Relaxed point defects in Ba2BiScO6 (Fm-3m)

Each is one defect in a periodic cell, named by the atoms that it adds and removes. Nearby atoms may have rearranged, and its site needn't be the most stable one. Unless it was free, the lattice is the bulk crystal's, which may come from another functional.

O in place of one Ba atom (Ba11Bi6O37Sc6, charge -4), loosely relaxed in r2SCAN:
60
Lattice="8.383 4.1915 -4.1915 4.1915 -8.383 -4.1915 -4.1915 -4.1915 -8.383" pbc="T T T"
Ba 6.217 -6.267 -14.708
O 8.685 -7.312 -14.397
O 6.312 -8.283 -12.71
O 4.193 -6.303 -12.664
Bi 0.116 -12.448 -12.602
Sc 4.21 -4.193 -12.577
Bi 8.422 -4.237 -12.577
Bi 4.194 -8.4 -12.541
O 2.111 -8.287 -12.504
O 4.235 -2.229 -12.529
O 6.308 -4.255 -12.418
O 8.39 -6.226 -12.011
O -0.22 -8.481 -10.462
O 4.399 -8.243 -10.473
Ba 2.097 -6.331 -10.473
O 4.059 -4.314 -10.468
O 0.341 -4.095 -10.5
O 8.48 -3.967 -10.459
Ba 6.334 -2.138 -10.518
Ba 2.153 -2.043 -10.498
Ba 6.271 -6.271 -10.426
O 4.36 -0.42 -10.258
O -1.889 -4.204 -8.827
O 2.108 -8.263 -8.464
O -0.018 -6.313 -8.512
O 8.4 -6.278 -8.487
O 6.283 -4.189 -8.507
Sc 4.163 -8.415 -8.387
Sc 0.005 -4.171 -8.387
Bi 4.189 -4.173 -8.359
Sc 8.401 -4.165 -8.386
O 0.194 -2.088 -8.384
O 4.152 -2.107 -8.431
O 4.234 -6.277 -8.253
O 8.326 -2.072 -8.271
Sc 4.249 0.147 -8.332
O 2.11 -4.26 -8.219
O 10.37 -4.159 -8.226
O 6.298 -0.01 -8.067
O 4.037 -8.517 -6.391
Ba 2.093 -6.293 -6.293
Ba 6.309 -6.259 -6.271
O -0.098 -4.38 -6.302
O 8.254 -4.261 -6.275
O 4.318 -3.923 -6.28
Ba 2.083 -2.107 -6.294
Ba 6.302 -2.091 -6.276
O 8.555 0.052 -6.303
O 4.013 -0.157 -6.24
Ba 6.375 2.144 -6.221
O 4.153 -6.093 -4.674
O 6.303 -0.029 -4.389
O 2.073 -4.192 -4.331
Bi -0.04 -4.153 -4.228
Sc 4.223 -4.224 -4.174
O 0.117 -2.087 -4.243
Bi 4.208 0 -4.171
O 4.174 -2.085 -4.027
O 2.114 0.047 -4.012
Ba 2.081 -2.112 -2.087

O in place of one Ba atom (Ba11Bi6O37Sc6, charge -1, atomic moments summing to 0.9 μB), loosely relaxed in r2SCAN:
60
Lattice="8.383 4.1915 -4.1915 4.1915 -8.383 -4.1915 -4.1915 -4.1915 -8.383" pbc="T T T"
Ba 6.262 -6.238 -14.669
O 9.212 -7.199 -14.285
O 6.338 -8.381 -12.747
Bi 4.199 -8.406 -12.567
O 2.108 -8.292 -12.565
O 4.232 -6.281 -12.628
Sc 4.203 -4.194 -12.571
O 6.286 -4.145 -12.454
O 4.185 -2.055 -12.442
O 8.235 -6.264 -12.3
O -0.181 -8.383 -10.475
O 4.395 -8.27 -10.497
Ba 2.086 -6.325 -10.47
O 4.096 -4.238 -10.478
O 0.118 -4.146 -10.462
O 8.494 -4.093 -10.458
Ba 2.071 -2.133 -10.463
Ba 6.357 -2.13 -10.477
O 4.432 0.024 -10.499
Ba 6.267 -6.257 -10.439
O -2.106 -4.249 -8.589
Sc 4.151 -8.427 -8.462
O 6.301 -4.19 -8.46
O 4.201 -2.071 -8.472
Bi 0.021 -8.385 -8.392
O 2.097 -8.315 -8.43
O -0.006 -6.275 -8.436
O 8.416 -6.281 -8.442
Bi 4.189 -4.18 -8.377
Sc 8.404 -4.179 -8.375
O 0.093 -2.102 -8.418
O 4.189 -6.282 -8.332
Sc -0.041 -4.156 -8.341
O 2.089 -4.182 -8.289
O 8.404 -2.098 -8.299
Sc 4.237 0.024 -8.254
O 10.521 -4.188 -8.215
O 6.3 -0.108 -8.101
O 4.047 -8.478 -6.38
Ba 2.081 -6.253 -6.319
Ba 6.305 -6.261 -6.276
O -0.047 -4.334 -6.284
O 8.311 -4.239 -6.296
O 4.277 -4.121 -6.284
Ba 2.059 -2.123 -6.272
Ba 6.31 -2.131 -6.25
O 4.065 -0.081 -6.257
O 8.515 0.067 -6.263
Ba 6.289 2.099 -6.333
Bi 4.206 -8.362 -4.352
O 4.122 -6.296 -4.383
O 2.103 -4.208 -4.276
O 6.294 -0.002 -4.296
Bi -0.014 -4.174 -4.2
Sc 4.234 -4.228 -4.151
O 0.093 -2.096 -4.183
Bi 4.19 -0.005 -4.163
O 4.186 -2.103 -4.126
O 2.096 0.035 -4.08
Ba 2.123 -2.11 -2.123

O in place of one Ba atom (Ba11Bi6O37Sc6, charge -3, atomic moments summing to 0.9 μB), loosely relaxed in r2SCAN:
60
Lattice="8.383 4.1915 -4.1915 4.1915 -8.383 -4.1915 -4.1915 -4.1915 -8.383" pbc="T T T"
Ba 6.204 -6.245 -14.693
O 8.651 -7.328 -14.409
O 6.315 -8.306 -12.731
O 4.204 -6.281 -12.654
Sc 4.211 -4.179 -12.577
O 4.214 -2.158 -12.557
Bi 4.195 -8.393 -12.549
O 2.108 -8.268 -12.514
O 6.305 -4.215 -12.411
O 8.382 -6.23 -12.051
O -0.216 -8.448 -10.463
O 4.407 -8.24 -10.479
Ba 2.092 -6.307 -10.474
O 4.069 -4.269 -10.474
O 0.224 -4.105 -10.487
O 8.517 -3.98 -10.452
Ba 2.118 -2.069 -10.474
Ba 6.375 -2.141 -10.508
Ba 6.278 -6.27 -10.434
O 4.354 -0.441 -10.374
O -1.979 -4.233 -8.69
O 2.116 -8.252 -8.458
O -0.013 -6.297 -8.497
O 8.418 -6.27 -8.476
O 6.303 -4.186 -8.508
Bi 0.043 -8.414 -8.384
Sc 4.167 -8.414 -8.409
Sc -0.002 -4.167 -8.365
Bi 4.2 -4.172 -8.365
Sc 8.409 -4.167 -8.38
O 0.167 -2.091 -8.394
O 4.165 -2.1 -8.386
Sc 4.247 0.124 -8.371
O 4.234 -6.274 -8.278
O 2.106 -4.235 -8.261
O 8.355 -2.079 -8.265
O 10.44 -4.162 -8.194
O 6.304 -0.034 -8.103
O 4.043 -8.507 -6.371
Ba 2.108 -6.274 -6.308
Ba 6.304 -6.268 -6.273
O -0.047 -4.381 -6.3
O 8.253 -4.258 -6.282
O 4.318 -4.025 -6.275
Ba 2.104 -2.104 -6.293
Ba 6.286 -2.096 -6.273
O 4.031 -0.13 -6.256
O 8.539 0.07 -6.291
Ba 6.353 2.118 -6.247
O 4.157 -6.176 -4.585
O 2.094 -4.196 -4.314
O 6.301 -0.017 -4.345
Bi 4.258 -8.313 -4.245
Bi -0.02 -4.157 -4.221
Sc 4.227 -4.223 -4.155
O 0.127 -2.084 -4.227
Bi 4.199 0.004 -4.181
O 4.176 -2.091 -4.061
O 2.106 0.053 -4.029
Ba 2.096 -2.106 -2.097

O in place of one Sc atom (Ba12Bi6O37Sc5, charge +1), loosely relaxed in r2SCAN:
60
Lattice="8.383 4.1915 -4.1915 4.1915 -8.383 -4.1915 -4.1915 -4.1915 -8.383" pbc="T T T"
Ba 6.28 -6.298 -14.614
O 6.313 -8.431 -12.678
O 2.058 -8.391 -12.585
Bi 4.186 -8.398 -12.621
O 4.202 -6.269 -12.635
Sc 4.184 -4.215 -12.553
O 6.247 -4.16 -12.555
Bi 8.323 -4.211 -12.553
O 4.197 -2.057 -12.625
O 8.291 -6.312 -12.537
Bi 4.208 -0.002 -12.437
O 4.228 -8.425 -10.594
O -0.092 -8.441 -10.5
O 0.148 -4.25 -10.457
O 8.338 -4.219 -10.45
O 4.141 -4.122 -10.498
Ba 6.283 -2.153 -10.47
Ba 2.148 -10.343 -10.424
Ba 2.222 -6.399 -10.362
Ba 6.153 -6.389 -10.359
Ba 2.075 -2.134 -10.444
O 4.292 0.045 -10.422
O -2.138 -4.181 -8.573
O 10.53 -4.211 -8.48
O -0.057 -2.12 -8.479
O 1.982 -8.413 -8.376
O 8.401 -6.314 -8.352
Sc 0.007 -4.164 -8.397
Sc 8.351 -4.226 -8.405
Bi 4.179 -4.145 -8.368
O 6.308 -4.149 -8.392
O 8.41 -2.151 -8.409
O 4.245 -2.06 -8.39
Bi 8.387 -0.133 -8.379
O -0.057 -6.265 -8.326
O 4.169 -6.169 -8.345
O 2.054 -4.101 -8.299
Sc 4.159 0.024 -8.342
O 6.333 0.134 -8.306
O 4.335 -8.804 -7.967
O 4.151 -8.575 -6.654
Ba 2.145 -6.331 -6.423
Ba 6.256 -6.27 -6.359
O 8.38 -4.178 -6.323
O 4.209 -4.109 -6.262
Ba 2.066 -2.02 -6.28
O 4.142 -0.02 -6.26
O 8.454 0.063 -6.324
Ba 6.189 2.08 -6.27
O -0.101 -4.036 -6.242
Ba 6.272 -2.135 -6.245
O 4.144 -6.329 -4.353
O 2.049 -4.066 -4.257
O 6.317 0.007 -4.281
Sc 4.201 -4.174 -4.216
O 4.224 -2.118 -4.163
Bi 4.254 -0.037 -4.157
O 0.013 -1.743 -4.051
O 2.157 0.003 -4.064
Ba 2.194 -2.13 -2.065

O in place of one Sc atom (Ba12Bi6O37Sc5, charge -1), loosely relaxed in r2SCAN:
60
Lattice="8.383 4.1915 -4.1915 4.1915 -8.383 -4.1915 -4.1915 -4.1915 -8.383" pbc="T T T"
Bi 8.373 -8.362 -16.692
Ba 6.283 -6.282 -14.676
O 6.297 -8.44 -12.776
Bi 4.161 -8.383 -12.69
O 8.26 -6.301 -12.669
O 2.044 -8.326 -12.565
O 4.203 -6.245 -12.6
Sc 4.171 -4.184 -12.571
O 4.18 -2.1 -12.585
Bi 8.346 -4.198 -12.543
O 6.264 -4.16 -12.443
O 4.234 -8.428 -10.692
Ba 2.124 -10.349 -10.456
O -0.135 -8.247 -10.475
O 0.08 -4.367 -10.503
O 4.065 -4.085 -10.51
Ba 2.072 -2.119 -10.496
Ba 6.275 -2.093 -10.473
Ba 2.213 -6.43 -10.364
Ba 6.161 -6.33 -10.433
O 8.438 -4.333 -10.439
O 4.329 -0.078 -10.434
O -0.063 -2.112 -8.611
O 4.182 -6.188 -8.45
O 6.285 -4.142 -8.494
O 8.333 -2.095 -8.513
O 1.989 -8.441 -8.443
O -2.078 -4.207 -8.396
Sc -0.017 -4.165 -8.39
Bi 4.181 -4.16 -8.392
Sc 8.348 -4.208 -8.408
Sc 4.167 0.053 -8.383
O 2.061 -4.108 -8.321
O 4.246 -2.058 -8.306
O 6.344 0.184 -8.258
O 8.21 -6.364 -8.249
O -0.006 -6.259 -8.206
O 10.427 -4.219 -8.193
Ba 2.192 -6.369 -6.394
O 8.228 -4.063 -6.352
Ba 2.103 -2.102 -6.407
Ba 6.124 -6.339 -6.306
O 4.24 -4.229 -6.28
O -0.087 -3.913 -6.262
Ba 6.275 -2.105 -6.295
O 8.516 -0.011 -6.324
O 3.957 0.081 -6.269
Ba 6.377 2.259 -6.317
O 4.065 -8.246 -6.118
O 0.775 -0.764 -4.457
O 4.144 -2.094 -4.352
O 6.289 0.036 -4.369
O 2.099 -4.235 -4.34
Bi 0.046 -4.229 -4.214
Sc 4.182 -4.181 -4.186
Bi 4.239 -0.045 -4.199
O 4.214 -6.246 -3.988
O 0.24 -1.943 -3.777
O 1.952 -0.166 -3.806
Ba 2.141 -2.099 -1.907

O in place of one Sc atom (Ba12Bi6O37Sc5, charge -3), loosely relaxed in r2SCAN:
60
Lattice="8.383 4.1915 -4.1915 4.1915 -8.383 -4.1915 -4.1915 -4.1915 -8.383" pbc="T T T"
Bi 8.391 -8.346 -16.706
Ba 6.305 -6.265 -14.676
O 6.322 -8.499 -12.754
Bi 4.183 -8.38 -12.632
O 4.327 -6.252 -12.573
O 8.213 -6.28 -12.641
Sc 4.177 -4.181 -12.58
Bi 8.29 -4.159 -12.571
O 2.069 -8.216 -12.492
O 4.063 -2.092 -12.546
O 6.235 -4.044 -12.444
O 4.31 -8.443 -10.625
O -0.229 -8.268 -10.497
O 0.204 -4.313 -10.454
O 8.425 -4.267 -10.451
O 4.063 -4.104 -10.493
Ba 2.099 -2.106 -10.472
Ba 6.284 -2.076 -10.489
Ba 2.164 -10.338 -10.447
Ba 2.18 -6.392 -10.387
Ba 6.17 -6.402 -10.354
O 4.33 -0.034 -10.447
O -0.143 -2.098 -8.562
O 1.9 -8.328 -8.485
O 6.296 -4.3 -8.476
O 4.086 -6.172 -8.42
O -2.073 -4.277 -8.433
Sc 0.002 -4.166 -8.371
Sc 8.375 -4.226 -8.399
Bi 4.187 -4.148 -8.377
O 8.186 -2.152 -8.44
Bi 8.423 -0.118 -8.407
Sc 4.21 0.057 -8.367
O 8.563 -6.275 -8.276
O 0.011 -6.233 -8.26
O 4.346 -2.061 -8.345
O 6.322 0.135 -8.266
O 2.082 -4.001 -8.246
O 10.457 -4.043 -8.226
Ba 2.204 -6.414 -6.415
Ba 6.17 -6.368 -6.359
O 4.319 -4.191 -6.275
O -0.149 -4.089 -6.292
O 8.258 -4.085 -6.311
Ba 6.274 -2.099 -6.277
Ba 2.109 -1.993 -6.318
O 8.512 -0.031 -6.291
O 4.127 0.073 -6.308
Ba 6.324 2.208 -6.317
O 4.129 -8.319 -6.143
O 2.122 -4.506 -4.369
O 4.075 -2.108 -4.285
O 6.302 -0.126 -4.331
Sc 4.172 -4.184 -4.19
O 0.618 -2.292 -4.19
O -0.572 -1.481 -4.164
Bi 4.236 -0.005 -4.177
O 4.349 -6.246 -4.071
O 2.22 0.135 -4.09
Ba 2.092 -1.952 -2.07

O in place of one Sc atom (Ba12Bi6O37Sc5, charge -5), loosely relaxed in r2SCAN:
60
Lattice="8.383 4.1915 -4.1915 4.1915 -8.383 -4.1915 -4.1915 -4.1915 -8.383" pbc="T T T"
Ba 6.291 -6.285 -14.681
O 2.051 -8.384 -12.595
Bi 4.181 -8.395 -12.612
O 6.327 -8.432 -12.623
O 8.303 -6.326 -12.582
O 4.198 -6.246 -12.594
Sc 4.189 -4.191 -12.57
O 6.245 -4.187 -12.554
Bi 8.304 -4.192 -12.571
O 4.178 -2.141 -12.538
Bi 4.197 0.009 -12.538
O -0.073 -8.373 -10.5
O 4.198 -8.392 -10.542
O 4.184 -4.172 -10.513
Ba 2.083 -2.094 -10.465
Ba 6.295 -2.074 -10.482
O 4.173 -0.016 -10.453
Ba 2.195 -10.375 -10.384
Ba 2.17 -6.406 -10.355
O 0.074 -4.204 -10.447
O 8.324 -4.171 -10.437
Ba 6.166 -6.414 -10.349
O 1.955 -8.401 -8.375
O 4.203 -8.408 -8.375
O -0.056 -6.264 -8.392
O 4.191 -6.224 -8.376
O 8.454 -6.242 -8.371
O -2.052 -4.197 -8.363
Sc -0.001 -4.196 -8.384
O 2.053 -4.151 -8.368
Bi 4.181 -4.159 -8.365
O 6.326 -4.152 -8.352
Sc 8.379 -4.205 -8.397
O -0.009 -2.142 -8.424
O 4.215 -2.075 -8.401
O 8.347 -2.119 -8.36
Sc 4.187 0.016 -8.367
O 6.233 -0.036 -8.413
Bi 8.389 -0.028 -8.394
O 10.429 -4.138 -8.331
Ba 2.195 -6.377 -6.396
Ba 6.183 -6.395 -6.377
Ba 6.406 2.218 -6.405
O -0.013 -4.23 -6.338
O 8.393 -4.173 -6.311
Ba 6.276 -2.112 -6.28
O 4.247 -0.018 -6.33
O 4.18 -8.379 -6.225
O 4.204 -4.155 -6.241
Ba 1.995 -2.01 -6.172
O 8.386 -0.024 -6.235
O 2.145 -4.236 -4.202
Sc 4.19 -4.188 -4.186
O -0.001 -2.142 -4.194
O 4.252 -2.126 -4.179
O 2.223 0.011 -4.194
Bi 4.261 -0.001 -4.189
O 6.325 -0.002 -4.2
O 4.202 -6.241 -4.146
Ba 2.012 -1.979 -2.21

O in place of one Sc atom (Ba12Bi6O37Sc5, charge -2, atomic moments summing to 0.9 μB), loosely relaxed in r2SCAN:
60
Lattice="8.383 4.1915 -4.1915 4.1915 -8.383 -4.1915 -4.1915 -4.1915 -8.383" pbc="T T T"
Bi 8.379 -8.366 -16.707
Ba 6.284 -6.288 -14.677
O 6.279 -8.488 -12.761
Bi 4.168 -8.382 -12.63
O 4.291 -6.272 -12.645
Sc 4.198 -4.197 -12.582
Bi 8.33 -4.191 -12.568
O 2.032 -8.241 -12.52
O 8.233 -6.31 -12.532
O 4.102 -2.111 -12.514
O 6.261 -4.115 -12.412
O 4.207 -8.361 -10.614
O -0.218 -8.353 -10.482
O 0.135 -4.183 -10.504
O 4.05 -4.186 -10.502
O 8.457 -4.163 -10.452
Ba 2.084 -2.097 -10.471
Ba 6.275 -2.084 -10.475
Ba 2.187 -10.39 -10.378
Ba 6.173 -6.313 -10.436
O 4.332 0.019 -10.442
Ba 2.186 -6.406 -10.339
O 1.97 -8.45 -8.467
O -2.092 -4.274 -8.459
O 6.29 -4.215 -8.484
O 0.005 -6.275 -8.401
O 8.513 -6.298 -8.429
O 4.134 -6.184 -8.352
Sc -0.033 -4.211 -8.389
Bi 4.169 -4.164 -8.38
Sc 8.374 -4.217 -8.407
O -0.131 -2.117 -8.414
O 4.224 -2.087 -8.406
Bi 8.371 -0.069 -8.387
Sc 4.158 0.017 -8.362
O 2.046 -4.102 -8.307
O 8.273 -2.132 -8.335
O 10.449 -4.108 -8.203
O 6.234 0.001 -8.21
Ba 2.183 -6.383 -6.396
Ba 6.405 2.232 -6.411
O -0.148 -4.25 -6.308
O 8.214 -4.22 -6.314
O 4.25 -4.106 -6.258
Ba 1.989 -2.151 -6.313
Ba 6.277 -2.126 -6.311
O 3.915 -0.04 -6.26
O 8.547 -0.02 -6.27
O 4.097 -8.359 -6.156
Ba 6.153 -6.192 -6.171
O 1.238 -0.305 -4.479
O 6.339 -0.135 -4.391
O 2.086 -4.365 -4.346
Sc 4.135 -4.17 -4.161
O -0.003 -2.245 -4.195
O 3.933 -2.055 -4.17
Bi 4.315 -0.007 -4.207
O 4.283 -6.245 -4.11
O 2.169 0.398 -3.834
Ba 1.984 -2.039 -2.111

O in place of one Sc atom (Ba12Bi6O37Sc5, charge -4, atomic moments summing to 0.9 μB), loosely relaxed in r2SCAN:
60
Lattice="8.383 4.1915 -4.1915 4.1915 -8.383 -4.1915 -4.1915 -4.1915 -8.383" pbc="T T T"
Ba 6.289 -6.277 -14.678
Bi 4.177 -8.397 -12.642
O 6.321 -8.431 -12.638
O 2.055 -8.336 -12.611
O 4.22 -6.255 -12.616
O 8.301 -6.298 -12.568
Sc 4.19 -4.192 -12.572
O 6.254 -4.159 -12.558
Bi 8.303 -4.188 -12.575
O 4.157 -2.13 -12.523
Bi 4.202 0.014 -12.502
O 4.197 -8.397 -10.612
O -0.062 -8.369 -10.483
O 0.06 -4.206 -10.47
O 4.18 -4.156 -10.507
O 8.343 -4.185 -10.465
Ba 2.089 -2.106 -10.467
Ba 6.29 -2.089 -10.482
Ba 2.202 -10.38 -10.4
Ba 2.189 -6.393 -10.374
Ba 6.157 -6.402 -10.364
O 4.193 -0.001 -10.431
O -0.052 -2.138 -8.452
O 1.94 -8.41 -8.383
O 4.199 -8.401 -8.375
O -0.015 -6.281 -8.392
O 8.456 -6.277 -8.384
O 4.173 -6.151 -8.366
Sc -0.002 -4.194 -8.385
O 6.32 -4.166 -8.37
Sc 8.381 -4.221 -8.411
O 2.054 -4.111 -8.375
Bi 4.176 -4.119 -8.369
O 4.222 -2.052 -8.389
O 8.343 -2.143 -8.371
Bi 8.392 -0.072 -8.393
Sc 4.188 0.03 -8.35
O 6.243 -0.026 -8.391
O -2.056 -4.24 -8.345
O 10.437 -4.144 -8.316
Ba 2.2 -6.368 -6.378
Ba 6.174 -6.39 -6.36
Ba 6.409 2.208 -6.397
O -0.003 -4.258 -6.331
O 8.375 -4.189 -6.33
Ba 6.282 -2.1 -6.279
O 4.225 -0.007 -6.295
O 4.18 -8.373 -6.152
O 4.192 -4.124 -6.245
Ba 1.985 -2.015 -6.192
O 8.391 -0.036 -6.247
O 2.139 -4.273 -4.196
Sc 4.191 -4.189 -4.185
O 0.015 -2.225 -4.201
O 4.204 -2.104 -4.179
O 2.248 0.025 -4.187
Bi 4.268 -0.005 -4.185
O 6.317 -0.03 -4.202
O 4.242 -6.243 -4.12
Ba 2 -1.99 -2.193

O in place of one Bi atom (Ba12Bi5O37Sc6, charge +1, atomic moments summing to 1.7 μB), loosely relaxed in r2SCAN:
60
Lattice="8.383 4.1915 -4.1915 4.1915 -8.383 -4.1915 -4.1915 -4.1915 -8.383" pbc="T T T"
Ba 6.437 -6.399 -14.762
O 4.024 -1.856 -12.749
O 2.11 -8.392 -12.626
Bi 4.202 -8.4 -12.613
O 4.173 -6.295 -12.563
Sc 4.177 -4.318 -12.6
Bi 8.365 -4.171 -12.561
O 6.241 -4.099 -12.585
O 6.292 -8.359 -12.549
O 8.352 -6.268 -12.549
Ba 6.186 -1.954 -10.572
Ba 2.014 -10.571 -10.527
O 0.05 -8.357 -10.467
O 4.174 -8.355 -10.493
Ba 2.066 -6.274 -10.451
Ba 6.286 -6.285 -10.487
O 8.375 -4.194 -10.46
O 4.213 -4.141 -10.497
Ba 2.147 -2.036 -10.501
O -0.068 -4.167 -10.438
O 4.237 0.028 -10.401
O 10.725 -4.38 -8.573
Sc 4.148 -8.421 -8.511
O 0.008 -6.272 -8.367
O 8.378 -6.255 -8.384
O 2.1 -4.207 -8.411
Bi 4.184 -4.201 -8.375
Sc 8.245 -4.196 -8.402
O -2.049 -4.129 -8.368
O 0.04 -2.089 -8.352
O 4.175 -2.104 -8.354
O 8.499 -2.134 -8.369
Sc 4.2 -0.012 -8.386
O 6.309 -0.047 -8.351
Bi 8.411 -0.023 -8.362
O 2.1 -8.382 -8.342
O 4.194 -6.317 -8.315
Sc 0.032 -4.179 -8.345
O 6.278 -4.171 -8.344
Ba 6.207 2.022 -6.371
Ba 2.093 -6.321 -6.277
O 0.041 -4.192 -6.26
O 4.165 -4.161 -6.272
O 8.5 -4.183 -6.331
Ba 2.102 -2.097 -6.284
Ba 6.275 -2.094 -6.303
O 4.158 0.003 -6.252
O 8.361 0.014 -6.263
Ba 6.171 -6.376 -6.168
O 4.019 -8.563 -6.051
O 7.954 3.765 -4.622
O 4.047 -6.189 -4.253
O 2.138 -4.197 -4.152
Sc 4.216 -4.091 -4.169
O 0.001 -2.1 -4.181
O 4.217 -2.053 -4.155
Bi 4.164 0.039 -4.153
O 2.039 0.007 -4.111
O 6.287 0.037 -4.145
Ba 2.065 -2.053 -2.041

O in place of one Bi atom (Ba12Bi5O37Sc6, charge -1, atomic moments summing to 1.8 μB), loosely relaxed in r2SCAN:
60
Lattice="8.383 4.1915 -4.1915 4.1915 -8.383 -4.1915 -4.1915 -4.1915 -8.383" pbc="T T T"
Ba 6.452 -6.422 -14.81
O 4.159 -1.9 -12.828
Bi 4.185 -8.396 -12.575
O 2.106 -8.275 -12.628
Sc 4.232 -4.302 -12.613
O 6.277 -4.027 -12.625
O 4.272 -6.28 -12.542
O 8.272 -6.258 -12.531
O 6.257 -8.447 -12.445
Ba 1.889 -10.683 -10.674
Ba 2.185 -1.967 -10.552
Ba 6.216 -1.938 -10.563
O 4.118 -8.33 -10.464
Ba 2.081 -6.271 -10.475
Ba 6.302 -6.282 -10.455
O -0.001 -4.17 -10.474
O 8.277 -4.178 -10.453
O 4.282 -4.123 -10.502
O 0.092 -8.361 -10.448
O 4.105 -0.032 -10.326
Sc 4.162 -8.422 -8.492
O 10.323 -4.183 -8.48
O 2.123 -4.071 -8.489
Bi 0.011 -8.364 -8.357
O 0.163 -6.288 -8.382
O 8.442 -6.254 -8.385
O -1.912 -4.291 -8.359
Sc 0.061 -4.195 -8.378
Bi 4.188 -4.185 -8.375
Sc 8.283 -4.163 -8.359
O 8.258 -2.077 -8.363
Sc 4.174 -0.011 -8.389
O 6.286 0.113 -8.405
O 4.097 -6.312 -8.298
O 6.257 -4.317 -8.258
O -0.059 -2.088 -8.341
O 4.299 -2.099 -8.325
O 2.123 -8.46 -8.212
O 0.109 -4.194 -6.271
O 8.433 -4.161 -6.272
O 4.091 -4.121 -6.287
Ba 2.103 -2.098 -6.278
Ba 6.263 -2.086 -6.281
O 8.309 0.02 -6.269
Ba 6.233 2.074 -6.308
Ba 2.151 -6.336 -6.167
O 4.206 0.023 -6.241
O 4.238 -8.647 -6.086
Ba 6.193 -6.394 -6.123
O 4.19 -6.141 -4.237
Bi -0.003 -4.174 -4.179
Sc 4.18 -4.193 -4.197
O 0.091 -2.074 -4.177
O 4.172 -2.047 -4.163
Bi 4.199 0.042 -4.158
O 2.059 0.088 -4.152
O 2.08 -4.207 -4.088
O 6.34 0.035 -4.13
Ba 2.183 -2.087 -2.084
O 0.072 -0.519 -0.509

O in place of one Bi atom (Ba12Bi5O37Sc6, charge -3), loosely relaxed in r2SCAN:
60
Lattice="8.383 4.1915 -4.1915 4.1915 -8.383 -4.1915 -4.1915 -4.1915 -8.383" pbc="T T T"
Ba 6.377 -6.353 -14.855
O 6.329 -8.554 -12.782
O 8.245 -6.305 -12.774
O 4.071 -2.342 -12.683
Bi 4.193 -8.411 -12.623
O 4.369 -6.349 -12.551
Sc 4.19 -4.238 -12.61
O 2.089 -8.155 -12.487
O 6.303 -4.128 -12.494
Ba 2.309 -1.966 -10.732
Ba 2.052 -10.417 -10.519
O 4.294 -8.472 -10.539
O -0.1 -8.173 -10.464
Ba 2.062 -6.273 -10.469
Ba 6.265 -6.298 -10.508
O 8.423 -4.336 -10.503
O 4.117 -4.207 -10.49
Ba 6.306 -2.242 -10.5
O 4.56 -0.248 -10.544
O -0.118 -4.301 -10.427
O 2.072 -8.513 -8.506
O 3.957 -6.263 -8.453
O 6.23 -4.382 -8.467
O 8.178 -2.094 -8.492
Bi -0.004 -8.38 -8.398
Sc 4.18 -8.369 -8.382
Bi 4.159 -4.182 -8.403
Sc 8.365 -4.216 -8.362
O 2.069 -3.948 -8.391
O -0.269 -2.123 -8.439
O 4.365 -2.066 -8.401
Bi 8.359 0.001 -8.398
O 8.541 -6.312 -8.329
Sc 0.062 -4.191 -8.341
O 10.283 -4.09 -8.27
Sc 4.247 0.029 -8.323
O 0.136 -6.271 -8.245
O -2.131 -4.539 -8.194
O 6.284 0.193 -8.224
O -3.393 -3.945 -7.693
O 4.184 -8.337 -6.466
O 8.173 -4.156 -6.3
O -0.097 -4.056 -6.292
O 4.221 -4.134 -6.323
Ba 2.073 -2.087 -6.29
Ba 6.287 -2.094 -6.287
O 8.472 -0.183 -6.321
O 4.087 0.075 -6.316
Ba 6.072 -6.392 -6.163
Ba 6.476 2.278 -6.127
Ba 2.289 -6.494 -6.047
O 2.049 -4.266 -4.298
O 3.981 -2.02 -4.299
O 4.228 -6.005 -4.168
Sc 4.163 -4.119 -4.175
O 0.117 -2.096 -4.159
O 6.236 -0.22 -4.208
Bi 4.145 0.024 -4.169
O 2.072 0.216 -4.233
Ba 1.871 -2.01 -1.96

O in place of one Bi atom (Ba12Bi5O37Sc6, charge -5), loosely relaxed in r2SCAN:
60
Lattice="8.383 4.1915 -4.1915 4.1915 -8.383 -4.1915 -4.1915 -4.1915 -8.383" pbc="T T T"
Ba 6.511 -6.166 -14.581
O 6.292 -8.537 -12.715
Bi 4.182 -8.415 -12.624
O 4.396 -6.343 -12.636
Sc 4.226 -4.23 -12.587
O 4.231 -2.346 -12.646
O 8.295 -6.267 -12.507
O 2.098 -8.141 -12.387
O 6.367 -4.131 -12.388
Ba 2.382 -1.852 -10.753
Ba 1.942 -10.655 -10.654
Ba 6.14 -1.898 -10.702
O 4.38 -8.364 -10.543
Ba 2.092 -6.283 -10.458
Ba 6.305 -6.335 -10.517
O 4.057 -4.256 -10.491
O 0.182 -4.209 -10.495
O -0.124 -8.24 -10.425
O 8.612 -4.233 -10.44
O 4.322 0.015 -10.297
O 10.958 -4.481 -8.659
O 2.122 -8.597 -8.597
O 6.22 -4.455 -8.581
O -1.863 -4.316 -8.482
O 7.981 -2.108 -8.475
Sc 4.203 -8.417 -8.43
O 3.971 -6.291 -8.408
O 8.605 -6.269 -8.416
Sc 0.056 -4.192 -8.384
Bi 4.175 -4.202 -8.391
Sc 8.209 -4.21 -8.39
O -0.164 -2.092 -8.357
O 4.413 -2.113 -8.37
Bi 8.396 -0.05 -8.411
Sc 4.237 -0.004 -8.392
Bi 0.071 -8.358 -8.333
O 0.293 -6.289 -8.293
O 2.138 -3.947 -8.285
O 6.321 0.177 -8.221
O 10.066 -3.69 -7.827
O 4.21 -8.436 -6.533
O 7.955 -4.266 -6.29
O 4.341 -4.157 -6.292
O -0.104 -4.147 -6.29
Ba 2.09 -2.101 -6.297
Ba 6.27 -2.084 -6.286
O 8.551 -0.126 -6.324
O 4.078 -0.01 -6.274
Ba 6.475 2.12 -6.264
Ba 6.105 -6.506 -6.08
Ba 2.376 -6.561 -6.004
O 2.092 -4.372 -4.328
O 6.31 -0.192 -4.327
Sc 4.201 -4.161 -4.161
O 0.211 -2.145 -4.231
O 4.014 -2.045 -4.212
Bi 4.217 0.032 -4.189
O 2.13 0.217 -4.159
O 4.32 -6.072 -4.139
Ba 1.919 -1.936 -1.942
